Relaxed structures: R-3 La4Ti3O12(10-14) on I-4 Cu2ZnSnS4(100)

1 cell of La4Ti3O12(10-14) on 1 of Cu2ZnSnS4(100), with [1-210] along [010]; the film is strained by −0.3% and −2.8% in the plane and +1.1% along its normal. The learned potential PET-MAD placed the film on the substrate, for up to three pairs of terminations. DFT then relaxed up to 6 Å on each side of the interface, with the rest of the substrate held and the rest of the film rigid, and the same atoms of each slab alone.

The interface (18 Cu, 20 La, 60 O, 36 S, 9 Sn, 15 Ti and 9 Zn atoms), relaxed in r2SCAN+rVV10:
167
Lattice="5.3958 0 0 0 10.7689 0 0 0 60.48" pbc="T T F"
S 1.843 4.797 7.811
S 3.369 6.274 7.915
Sn 2.123 8.341 9.025
Zn 5.387 5.524 9.201
Cu 2.264 3.329 9.4
Cu 0.347 10.395 9.79
S 1.499 1.409 10.333
S 4.068 4.079 10.486
S 4.008 9.297 10.498
S 1.252 6.74 10.709
Cu 2.706 5.37 11.804
Zn 2.773 10.751 11.797
Sn 0.036 2.68 11.888
Cu 5.345 8.118 11.951
S 4.066 6.667 13.156
S 1.294 9.521 13.166
S 4.011 1.289 13.282
S 1.458 4.083 13.264
Cu 0 0 14.561
Cu 2.698 2.692 14.561
Zn 0 5.385 14.561
Sn 2.698 8.077 14.561
S 1.393 1.3 15.832
S 3.968 4.085 15.866
S 1.305 6.684 15.989
S 4.125 9.469 15.954
Zn 2.698 0 17.259
Sn 0 2.692 17.259
Cu 2.698 5.385 17.259
Cu 0 8.077 17.259
S 4.091 6.684 18.529
S 1.27 9.469 18.564
S 4.003 1.3 18.686
S 1.428 4.085 18.652
Cu 0 0 19.957
Cu 2.698 2.692 19.957
Zn 0 5.385 19.957
Sn 2.698 8.077 19.957
S 1.393 1.3 21.227
S 3.968 4.085 21.262
S 4.125 9.469 21.35
S 1.305 6.684 21.384
Zn 2.698 0 22.655
Sn 0 2.692 22.655
Cu 2.698 5.385 22.655
Cu 0 8.077 22.655
S 4.091 6.684 23.925
S 1.428 4.085 24.048
S 1.27 9.469 23.96
S 4.003 1.3 24.082
Cu 0 0 25.353
Cu 2.698 2.692 25.353
Zn 0 5.385 25.353
Sn 2.698 8.077 25.353
S 1.377 1.326 26.602
S 3.969 4.054 26.661
S 4.144 9.48 26.738
S 1.295 6.681 26.773
Zn 2.746 0.081 27.987
Cu 2.606 5.298 28.031
Sn 0.021 2.701 28.089
Cu 0.005 8.093 28.062
S 4.12 6.556 29.182
S 1.349 9.55 29.255
S 1.407 4.059 29.544
S 3.951 1.355 29.581
Sn 2.684 7.915 30.502
Cu 5.324 10.731 30.547
Cu 3.084 3.136 30.747
Zn 5.23 5.162 30.924
S 0.889 7.012 31.736
O 3.455 8.602 32.192
O 0.187 10.317 32.371
S 3.916 4.22 32.463
La 2.499 10.763 33.098
Ti 5.182 8.823 33.399
O 1.406 4.744 33.95
O 5.068 6.928 34.244
La 2.563 6.956 34.162
O 1.343 9.079 34.344
O 1.164 1.264 34.536
O 3.95 9.235 34.664
Ti 5.304 5.086 34.81
O 3.686 1.087 34.909
La 2.548 3.217 35.379
O 5.056 3.333 35.611
Ti 5.287 1.345 35.804
O 3.479 5.448 35.764
O 0.806 5.623 36.352
O 2.353 7.769 36.563
La 2.574 10.332 36.587
La 5.231 7.986 36.743
O 0.174 10.427 36.666
O 1.365 1.946 37.143
Ti 2.554 6.106 37.432
O 4.022 1.655 37.542
O 2.779 4.073 37.957
La 5.254 4.18 38.069
O 4.125 6.446 38.299
O 3.762 9.253 38.405
Ti 2.555 2.266 38.626
O 1.347 6.073 38.852
O 0.977 8.885 38.911
La 5.238 0.35 39.209
O 2.269 0.451 39.287
O 1.047 2.812 39.707
Ti 2.557 9.233 39.81
O 3.752 2.503 40.151
La 5.267 7.388 40.436
O 4.924 4.861 40.52
La 2.54 5.068 40.73
O 2.883 7.599 40.651
O 4.06 9.952 41.02
Ti 5.249 3.225 41.355
O 1.367 9.65 41.463
O 0.142 1.238 41.893
La 2.569 1.345 41.955
O 1.435 3.574 42.258
O 1.064 6.385 42.317
Ti 5.253 10.192 42.539
O 4.045 3.23 42.765
O 3.674 6.042 42.824
La 2.54 8.276 43.122
O 4.967 8.377 43.2
O 3.745 10.738 43.62
Ti 5.255 6.39 43.723
O 1.054 10.429 44.063
La 2.569 4.545 44.349
O 2.227 2.018 44.433
La 5.238 2.225 44.642
O 0.185 4.756 44.564
O 1.362 7.109 44.932
Ti 2.551 0.382 45.268
O 4.065 6.807 45.376
O 2.84 9.164 45.805
La 5.267 9.27 45.868
O 4.133 0.731 46.171
O 3.762 3.541 46.23
Ti 2.555 7.348 46.452
O 1.347 0.387 46.678
O 0.977 3.198 46.736
La 5.247 5.446 47.003
O 2.302 5.537 47.138
O 1.102 7.931 47.547
Ti 2.528 3.52 47.629
O 3.783 7.588 47.931
La 5.253 1.599 48.283
O 4.929 9.926 48.329
O 2.801 1.884 48.429
La 2.539 10.079 48.516
O 4.251 4.024 48.769
Ti 5.244 8.31 49.289
O 1.548 4.122 49.371
O 0.105 6.297 49.599
La 2.554 6.466 49.68
O 1.167 0.572 50.119
Ti 5.142 4.533 50.25
O 1.423 8.611 50.169
O 3.946 8.404 50.519
O 3.893 0.656 50.593
La 2.664 2.652 50.901
O 5.34 2.857 51.202
O 3.646 4.987 51.199
Ti 0.186 0.921 51.628
La 2.918 9.933 52.036
O 1.835 1.227 52.534
O 5.015 10.352 52.716

The strained slab of R-3 La4Ti3O12(10-14) alone (20 La, 60 O and 15 Ti atoms), relaxed in r2SCAN+rVV10:
95
Lattice="5.3958 0 0 0 10.7689 0 0 0 33.6" pbc="T T F"
O 5.122 3.997 6.628
O 2.902 2.365 6.807
La 1.842 4.441 7.276
Ti 4.561 2.666 7.715
O 4.795 0.72 8.143
O 1.085 9.346 8.128
La 2.068 0.924 8.432
O 0.839 2.928 8.738
O 0.785 5.928 8.825
Ti 4.987 9.802 9.074
O 3.562 2.998 9.223
O 3.303 5.729 9.151
La 2.161 7.885 9.676
O 4.63 8.039 9.731
Ti 4.872 6.029 10.043
O 3.202 10.225 9.966
O 0.502 10.291 10.557
La 2.175 4.258 10.813
O 1.924 1.688 10.907
La 4.861 1.97 11.043
O 5.185 4.418 10.999
O 0.934 6.752 11.415
Ti 2.193 0.056 11.716
O 3.614 6.419 11.776
O 2.419 8.807 12.206
La 4.876 8.886 12.33
O 3.762 0.378 12.575
O 3.379 3.202 12.678
Ti 2.17 6.992 12.887
O 0.962 0.03 13.113
O 0.592 2.842 13.172
La 4.853 5.076 13.47
O 1.884 5.178 13.548
O 0.662 7.538 13.968
Ti 2.172 3.191 14.071
O 3.366 7.23 14.411
La 4.882 1.346 14.697
O 4.539 9.587 14.781
O 2.497 1.556 14.912
La 2.155 9.795 14.99
O 3.675 3.91 15.281
Ti 4.864 7.951 15.616
O 0.982 3.607 15.724
O 5.153 5.965 16.153
La 2.184 6.071 16.216
O 1.05 8.3 16.519
O 0.679 0.342 16.578
Ti 4.867 4.149 16.799
O 3.66 7.956 17.026
O 3.289 10.768 17.084
La 2.155 2.233 17.383
O 4.582 2.334 17.461
O 3.36 4.695 17.881
Ti 4.87 0.347 17.984
O 0.669 4.386 18.324
La 2.184 9.271 18.61
O 1.841 6.744 18.694
O 5.195 9.482 18.825
La 4.852 6.952 18.903
O 0.977 1.067 19.193
Ti 2.166 5.108 19.529
O 3.679 0.764 19.637
O 2.455 3.121 20.066
La 4.882 3.228 20.128
O 3.748 5.457 20.432
O 3.377 8.268 20.491
Ti 2.17 1.306 20.712
O 0.962 5.113 20.939
O 0.592 7.925 20.997
La 4.862 10.172 21.264
O 1.917 10.263 21.398
O 0.717 1.889 21.808
Ti 2.143 8.246 21.889
O 3.398 1.546 22.191
La 4.868 6.325 22.544
O 4.544 3.883 22.59
O 2.416 6.61 22.689
La 2.154 4.037 22.776
O 3.866 8.75 23.03
Ti 4.859 2.268 23.55
O 1.163 8.848 23.631
O 5.115 0.254 23.86
La 2.169 0.423 23.941
O 1.038 2.568 24.43
O 0.782 5.298 24.379
Ti 4.757 9.259 24.511
O 3.561 2.361 24.78
O 3.508 5.383 24.853
La 2.279 7.378 25.161
O 4.955 7.583 25.463
O 3.26 9.714 25.46
Ti 5.197 5.647 25.889
La 2.533 3.891 26.296
O 1.45 5.953 26.794
O 4.63 4.309 26.977

The interface (18 Cu, 20 La, 60 O, 36 S, 9 Sn, 15 Ti and 9 Zn atoms), relaxed in r2SCAN+rVV10:
167
Lattice="5.3958 0 0 0 10.7689 0 0 0 60.48" pbc="T T F"
S 1.429 9.623 7.69
S 3.938 6.584 7.754
Sn 2.661 8.156 9.003
Cu 0.255 10.191 9.396
Zn 5.148 5.97 9.454
Cu 2.686 2.675 10.221
S 1.24 1.166 10.547
S 4.138 4.163 10.6
S 1.423 6.748 10.697
S 4.058 9.38 10.678
Cu 2.729 5.372 11.974
Cu 0.019 8.05 11.958
Zn 2.709 10.719 11.972
Sn 0.029 2.676 12.063
S 4.102 6.687 13.274
S 1.262 9.462 13.312
S 3.975 1.28 13.437
S 1.463 4.11 13.408
Cu 0 0 14.7
Cu 2.698 2.692 14.7
Zn 0 5.385 14.7
Sn 2.698 8.077 14.7
S 1.393 1.3 15.971
S 3.968 4.085 16.006
S 1.305 6.684 16.128
S 4.125 9.469 16.093
Zn 2.698 0 17.398
Sn 0 2.692 17.398
Cu 2.698 5.385 17.398
Cu 0 8.077 17.398
S 4.091 6.684 18.669
S 1.27 9.469 18.703
S 4.003 1.3 18.826
S 1.428 4.085 18.791
Cu 0 0 20.096
Cu 2.698 2.692 20.096
Zn 0 5.385 20.096
Sn 2.698 8.077 20.096
S 1.393 1.3 21.367
S 3.968 4.085 21.401
S 1.305 6.684 21.524
S 4.125 9.469 21.489
Zn 2.698 0 22.794
Sn 0 2.692 22.794
Cu 2.698 5.385 22.794
Cu 0 8.077 22.794
S 4.091 6.684 24.065
S 1.27 9.469 24.099
S 4.003 1.3 24.221
S 1.428 4.085 24.187
Cu 0 0 25.492
Cu 2.698 2.692 25.492
Zn 0 5.385 25.492
Sn 2.698 8.077 25.492
S 1.395 1.314 26.723
S 3.957 4.098 26.811
S 1.289 6.684 26.926
S 4.145 9.443 26.879
Zn 2.717 0.025 28.116
Sn 0.024 2.705 28.165
Cu 2.651 5.375 28.203
Cu 5.365 8.034 28.246
S 1.304 9.499 29.402
S 4.028 6.652 29.505
S 4.038 1.283 29.566
S 1.409 4.082 29.654
Cu 5.099 10.375 30.627
Cu 2.648 2.641 30.722
Sn 2.688 8.171 30.905
Zn 5.279 5.389 30.986
S 1.072 7.026 32.167
S 3.856 9.686 32.317
O 3.073 2.328 32.538
O 4.894 4.268 32.501
La 2.204 4.587 33.226
Ti 4.706 2.748 33.605
O 1.15 9.448 34.041
La 2.153 0.893 34.215
O 4.928 0.868 34.166
O 0.983 3.011 34.405
O 0.908 5.786 34.864
Ti 5.003 9.798 34.89
O 3.634 3.08 35
O 3.399 5.765 34.989
La 2.207 7.892 35.469
O 4.702 8.039 35.582
O 3.223 10.238 35.825
Ti 4.933 6.031 35.962
O 0.5 10.286 36.443
O 1.938 1.711 36.705
La 2.189 4.276 36.703
La 4.875 1.925 36.906
O 5.205 4.383 36.884
O 0.948 6.769 37.298
Ti 2.191 0.059 37.545
O 3.628 6.4 37.633
O 2.446 8.815 38.055
La 4.897 8.904 38.175
O 3.762 0.397 38.419
O 3.394 3.2 38.541
Ti 2.188 7.006 38.747
O 0.981 0.044 38.973
O 0.61 2.855 39.032
La 4.872 5.089 39.331
O 1.903 5.191 39.408
O 0.681 7.552 39.828
Ti 2.191 3.204 39.931
O 3.385 7.243 40.272
La 4.901 1.359 40.557
O 4.558 9.6 40.641
O 2.516 1.57 40.772
La 2.173 9.808 40.851
O 3.694 3.923 41.141
Ti 4.883 7.965 41.476
O 1.001 3.62 41.584
O 5.172 5.978 42.014
La 2.203 6.084 42.076
O 0.698 0.355 42.438
O 1.069 8.313 42.379
Ti 4.886 4.162 42.66
O 3.308 0.012 42.945
O 3.679 7.969 42.886
La 2.174 2.246 43.243
O 4.601 2.348 43.321
O 3.379 4.708 43.741
Ti 4.889 0.361 43.844
O 0.688 4.399 44.184
La 2.203 9.285 44.47
O 1.86 6.757 44.554
O 5.214 9.495 44.685
La 4.871 6.965 44.763
O 0.996 1.08 45.054
Ti 2.185 5.121 45.389
O 3.698 0.777 45.497
O 2.474 3.135 45.926
La 4.901 3.241 45.989
O 3.767 5.47 46.292
O 3.396 8.281 46.351
Ti 2.188 1.319 46.572
O 0.981 5.126 46.799
O 0.61 7.938 46.857
La 4.88 10.185 47.124
O 1.935 10.276 47.259
O 0.736 1.902 47.668
Ti 2.162 8.26 47.75
O 3.417 1.559 48.052
La 4.887 6.338 48.404
O 4.563 3.896 48.45
O 2.435 6.624 48.55
La 2.173 4.05 48.637
O 3.885 8.763 48.89
Ti 4.878 2.281 49.41
O 1.181 8.861 49.492
O 5.134 0.268 49.72
La 2.188 0.436 49.801
O 0.801 5.311 50.24
O 1.057 2.582 50.29
Ti 4.776 9.272 50.371
O 3.58 2.374 50.64
O 3.527 5.396 50.714
La 2.298 7.391 51.022
O 4.974 7.596 51.323
O 3.279 9.727 51.32
Ti 5.216 5.66 51.749
La 2.552 3.904 52.157
O 1.469 5.966 52.655
O 4.649 4.322 52.837

The interface (18 Cu, 20 La, 60 O, 36 S, 9 Sn, 15 Ti and 9 Zn atoms), relaxed in r2SCAN+rVV10:
167
Lattice="5.3958 0 0 0 10.7689 0 0 0 60.48" pbc="T T F"
S 1.843 4.797 7.809
S 3.369 6.274 7.912
Sn 2.123 8.341 9.023
Zn 5.387 5.524 9.198
Cu 2.264 3.329 9.398
Cu 0.347 10.395 9.788
S 1.499 1.409 10.331
S 4.068 4.079 10.484
S 4.008 9.297 10.496
S 1.252 6.74 10.707
Cu 2.706 5.37 11.802
Zn 2.773 10.751 11.795
Sn 0.036 2.68 11.886
Cu 5.345 8.118 11.949
S 4.066 6.667 13.153
S 1.294 9.521 13.164
S 4.011 1.289 13.279
S 1.458 4.083 13.262
Cu 0 0 14.559
Cu 2.698 2.692 14.559
Zn 0 5.385 14.559
Sn 2.698 8.077 14.559
S 1.393 1.3 15.829
S 3.968 4.085 15.864
S 1.305 6.684 15.986
S 4.125 9.469 15.952
Zn 2.698 0 17.257
Sn 0 2.692 17.257
Cu 2.698 5.385 17.257
Cu 0 8.077 17.257
S 4.091 6.684 18.527
S 1.428 4.085 18.65
S 1.27 9.469 18.562
S 4.003 1.3 18.684
Cu 0 0 19.955
Cu 2.698 2.692 19.955
Zn 0 5.385 19.955
Sn 2.698 8.077 19.955
S 1.393 1.3 21.225
S 3.968 4.085 21.26
S 4.125 9.469 21.347
S 1.305 6.684 21.382
Zn 2.698 0 22.653
Sn 0 2.692 22.653
Cu 2.698 5.385 22.653
Cu 0 8.077 22.653
S 4.091 6.684 23.923
S 1.428 4.085 24.045
S 1.27 9.469 23.958
S 4.003 1.3 24.08
Cu 0 0 25.35
Cu 2.698 2.692 25.35
Zn 0 5.385 25.35
Sn 2.698 8.077 25.35
S 1.372 1.353 26.598
S 3.962 4.06 26.675
S 4.124 9.486 26.737
S 1.319 6.647 26.761
Zn 2.654 0.045 27.995
Cu 5.391 8.016 28.002
Sn 5.393 2.692 28.089
Cu 2.652 5.331 28.077
S 1.282 9.475 29.194
S 4.053 6.661 29.254
S 1.397 4.077 29.535
S 4.032 1.245 29.621
Cu 3.17 3.089 30.508
Sn 3.14 8.575 30.606
Cu 5.127 10.298 30.655
Zn 0.094 5.639 30.761
S 1.358 7.263 31.798
S 3.78 4.578 32.003
O 0.425 10.302 32.505
La 0.233 1.842 32.95
Ti 0.145 8.746 33.424
O 4.149 3.903 33.499
O 1.397 3.941 33.624
O 5.207 6.515 34.023
O 3.934 8.871 34.197
La 2.867 6.706 34.252
O 4.196 1.167 34.582
Ti 0.195 4.822 34.723
O 1.49 1.023 34.833
O 1.306 8.631 34.799
La 2.775 3.067 35.472
O 0.172 3.134 35.765
O 1.514 5.476 35.883
Ti 0.033 1.154 36.014
O 4.118 5.175 36.128
La 2.791 10.077 36.077
O 3.077 7.55 36.615
O 5.163 10.169 36.606
La 0.134 7.753 36.869
O 3.882 1.646 37.171
Ti 2.792 5.899 37.474
O 1.234 1.475 37.567
O 2.508 3.841 37.958
La 0.046 3.977 38.08
O 1.205 6.194 38.381
O 1.573 9.026 38.408
Ti 2.767 2.019 38.651
O 3.974 5.826 38.877
O 4.345 8.638 38.935
La 0.083 0.103 39.234
O 3.052 0.204 39.312
O 4.274 2.565 39.732
Ti 2.764 8.986 39.835
O 1.57 2.256 40.175
O 0.397 4.614 40.545
La 0.054 7.141 40.461
O 2.439 7.352 40.676
La 2.781 4.822 40.754
O 1.261 9.705 41.044
Ti 0.072 2.978 41.38
O 3.954 9.403 41.488
O 5.179 0.991 41.917
La 2.752 1.097 41.98
O 3.886 3.327 42.283
O 4.257 6.138 42.342
Ti 0.069 9.945 42.564
O 1.277 2.983 42.79
O 1.647 5.795 42.848
La 2.781 8.029 43.147
O 0.354 8.13 43.225
O 1.576 10.491 43.645
Ti 0.066 6.143 43.748
O 4.268 10.182 44.088
La 2.752 4.298 44.374
O 3.095 1.771 44.458
O 5.137 4.509 44.588
La 0.084 1.978 44.667
O 3.959 6.862 44.957
Ti 2.77 0.135 45.293
O 1.256 6.559 45.401
O 2.481 8.917 45.83
La 0.054 9.023 45.893
O 1.188 0.483 46.196
O 1.559 3.295 46.255
Ti 2.767 7.101 46.476
O 3.974 0.14 46.703
O 4.345 2.951 46.761
La 0.07 5.08 47.089
O 2.946 5.305 47.247
O 4.388 7.585 47.511
Ti 2.726 3.261 47.697
O 1.77 7.578 48.028
La 0.042 1.423 48.222
O 2.565 1.586 48.437
O 0.352 9.714 48.436
La 2.766 9.889 48.847
O 1.177 3.644 48.946
Ti 0.14 7.969 49.053
O 0.102 5.974 49.342
O 3.867 3.826 49.4
La 2.745 6.074 49.745
O 4.142 0.536 50.196
O 4.027 8.199 50.212
O 1.478 0.432 50.645
Ti 5.393 4.49 50.644
O 1.254 8.034 50.626
La 2.61 2.519 50.825
O 1.651 4.725 51.346
Ti 5.339 0.643 51.512
O 5.276 2.567 51.539
O 4.361 5.59 51.659
La 5.121 7.89 52.172
O 5.032 10.073 52.701

The strained slab of R-3 La4Ti3O12(10-14) alone (20 La, 60 O and 15 Ti atoms), relaxed in r2SCAN+rVV10:
95
Lattice="5.3958 0 0 0 10.7689 0 0 0 33.6" pbc="T T F"
O 0.518 9.794 6.63
La 0.435 1.233 7.183
O 1.197 3.523 7.693
O 0.352 6.554 7.78
Ti 0.239 8.462 7.838
O 3.911 4.424 8.004
La 2.933 6.6 8.546
O 4.284 1.075 8.737
Ti 0.169 4.634 8.706
O 4.104 8.656 8.718
O 1.539 0.914 9.152
O 1.426 8.6 9.161
La 2.813 3.041 9.614
O 0.066 3.137 9.994
O 1.676 5.3 9.966
Ti 0.021 1.141 10.287
O 4.382 5.471 10.408
La 2.789 10.002 10.556
O 2.985 7.533 10.935
O 5.204 10.172 10.912
La 0.119 7.688 11.132
O 3.809 1.553 11.354
Ti 2.831 5.855 11.676
O 1.181 1.529 11.838
O 2.616 3.814 12.118
La 0.078 4.012 12.269
O 1.227 6.138 12.594
O 1.583 9.029 12.664
Ti 2.78 2.023 12.889
O 3.987 5.831 13.115
O 4.358 8.642 13.173
La 0.096 0.108 13.472
O 3.065 0.209 13.55
O 4.287 2.57 13.97
Ti 2.777 8.991 14.073
O 1.583 2.261 14.413
La 0.067 7.146 14.699
O 0.41 4.618 14.783
O 2.452 7.357 14.914
La 2.795 4.826 14.992
O 1.275 9.71 15.282
Ti 0.086 2.983 15.618
O 3.968 9.407 15.726
O 5.192 0.996 16.155
La 2.765 1.102 16.218
O 3.899 3.331 16.521
O 4.27 6.142 16.58
Ti 0.082 9.949 16.801
O 1.29 2.987 17.028
O 1.66 5.799 17.086
La 2.794 8.033 17.385
O 0.367 8.134 17.462
O 1.589 10.495 17.882
Ti 0.079 6.148 17.986
O 4.281 10.187 18.326
La 2.765 4.303 18.612
O 3.108 1.775 18.696
O 5.15 4.513 18.826
La 0.097 1.983 18.905
O 3.973 6.867 19.195
Ti 2.784 0.139 19.531
O 1.27 6.564 19.638
O 2.494 8.921 20.068
La 0.067 9.028 20.13
O 1.201 0.488 20.434
O 1.572 3.299 20.493
Ti 2.78 7.106 20.714
O 3.987 0.144 20.94
O 4.358 2.956 20.999
La 0.083 5.084 21.327
O 2.959 5.309 21.485
O 4.401 7.59 21.749
Ti 2.739 3.266 21.935
O 1.783 7.583 22.266
La 0.055 1.428 22.46
O 2.579 1.59 22.675
O 0.366 9.719 22.674
La 2.78 9.894 23.084
O 1.19 3.649 23.183
Ti 0.153 7.973 23.291
O 3.88 3.831 23.638
O 0.116 5.978 23.579
La 2.759 6.078 23.983
O 4.156 0.541 24.434
O 4.04 8.203 24.45
O 1.491 0.437 24.883
Ti 0.011 4.494 24.882
O 1.268 8.039 24.863
La 2.623 2.524 25.063
O 1.664 4.729 25.584
Ti 5.353 0.648 25.75
O 5.289 2.572 25.777
O 4.374 5.595 25.897
La 5.134 7.895 26.41
O 5.045 10.078 26.939
